Relaxed structures: ScOBr on Mo0.5W0.5Te2

In the stack, the two sheets are strained by up to about 3% to share a cell.

The stack (Br26Mo8O26Sc26Te32W8), relaxed in r2SCAN+rVV10:
126
Lattice="12.3211 0 0 0.1479 14.4594 0 0 0 27.1346" pbc="T T F"
Te 10.265 -0.001 7.021
Te 1.042 1.805 7.013
Te 7.203 1.807 7.019
Te 4.144 3.614 7.019
Te 10.301 3.613 7.019
Te 1.08 5.422 7.013
Te 7.239 5.42 7.018
Te 4.18 7.228 7.021
Te 10.339 7.229 7.018
Te 1.117 9.037 7.015
Te 7.276 9.035 7.016
Te 4.217 10.841 7.019
Te 10.377 10.845 7.02
Te 1.152 12.65 7.015
Te 7.314 12.651 7.017
Te 4.254 14.457 7.018
Mo 0.008 0.001 8.796
Mo 6.17 0.003 8.799
W 3.1 1.81 8.793
W 9.259 1.811 8.802
Mo 0.045 3.618 8.791
Mo 6.206 3.617 8.802
W 3.136 5.425 8.799
W 9.296 5.426 8.799
Mo 0.082 7.235 8.793
Mo 6.243 7.231 8.801
W 3.172 9.037 8.8
W 9.333 9.044 8.797
Mo 0.119 10.847 8.799
Mo 6.281 10.847 8.797
W 3.21 12.652 8.795
W 9.37 12.657 8.801
Te 10.269 0 10.583
Te 1.045 1.806 10.566
Te 7.202 1.807 10.589
Te 4.138 3.611 10.579
Te 10.31 3.617 10.575
Te 1.074 5.423 10.571
Te 7.242 5.421 10.587
Te 4.18 7.225 10.583
Te 10.341 7.234 10.571
Te 1.114 9.036 10.583
Te 7.278 9.035 10.581
Te 4.219 10.838 10.575
Te 10.375 10.847 10.58
Te 1.159 12.649 10.579
Te 7.311 12.651 10.583
Te 4.251 14.453 10.57
Br 4.586 0.732 14.302
Br 0.798 1.838 14.31
Br 9.336 2.947 14.299
Br 5.567 4.064 14.295
Br 1.791 5.172 14.304
Br 10.323 6.279 14.3
Br 6.542 7.399 14.291
Br 2.768 8.514 14.294
Br 11.308 9.619 14.294
Br 7.526 10.737 14.293
Br 3.743 11.857 14.298
Br 12.282 12.963 14.298
Br 8.508 14.073 14.293
Sc 0.309 0.17 16.292
Sc 8.851 1.281 16.288
Sc 5.072 2.396 16.289
Sc 1.293 3.508 16.292
Sc 9.833 4.617 16.289
Sc 6.054 5.731 16.286
Sc 2.275 6.846 16.289
Sc 10.815 7.955 16.287
Sc 7.035 9.067 16.285
Sc 3.256 10.181 16.287
Sc 11.796 11.293 16.287
Sc 8.017 12.403 16.287
Sc 4.237 13.518 16.289
O 10.74 0.726 16.939
O 6.962 1.839 16.937
O 3.182 2.95 16.937
O 11.724 4.063 16.938
O 7.944 5.176 16.937
O 4.165 6.288 16.937
O 0.384 7.4 16.937
O 8.925 8.513 16.935
O 5.146 9.624 16.936
O 1.366 10.736 16.936
O 9.907 11.848 16.937
O 6.127 12.96 16.936
O 2.347 14.073 16.937
O 4.58 0.726 17.52
O 0.801 1.838 17.522
O 9.343 2.95 17.52
O 5.563 4.064 17.519
O 1.784 5.176 17.522
O 10.325 6.288 17.52
O 6.545 7.4 17.519
O 2.764 8.513 17.518
O 11.306 9.624 17.519
O 7.526 10.736 17.519
O 3.747 11.848 17.52
O 12.288 12.959 17.52
O 8.508 14.073 17.52
Sc 6.47 0.171 18.169
Sc 2.691 1.281 18.17
Sc 11.232 2.395 18.17
Sc 7.453 3.508 18.169
Sc 3.674 4.618 18.169
Sc 12.214 5.731 18.17
Sc 8.435 6.845 18.169
Sc 4.655 7.956 18.169
Sc 0.874 9.067 18.169
Sc 9.416 10.181 18.169
Sc 5.636 11.293 18.169
Sc 1.857 12.403 18.169
Sc 10.398 13.518 18.17
Br 10.743 0.727 20.159
Br 6.962 1.838 20.158
Br 3.182 2.951 20.158
Br 11.723 4.063 20.159
Br 7.944 5.175 20.157
Br 4.162 6.287 20.158
Br 0.383 7.399 20.158
Br 8.925 8.512 20.159
Br 5.146 9.624 20.158
Br 1.366 10.736 20.159
Br 9.907 11.849 20.158
Br 6.129 12.961 20.157
Br 2.348 14.072 20.158
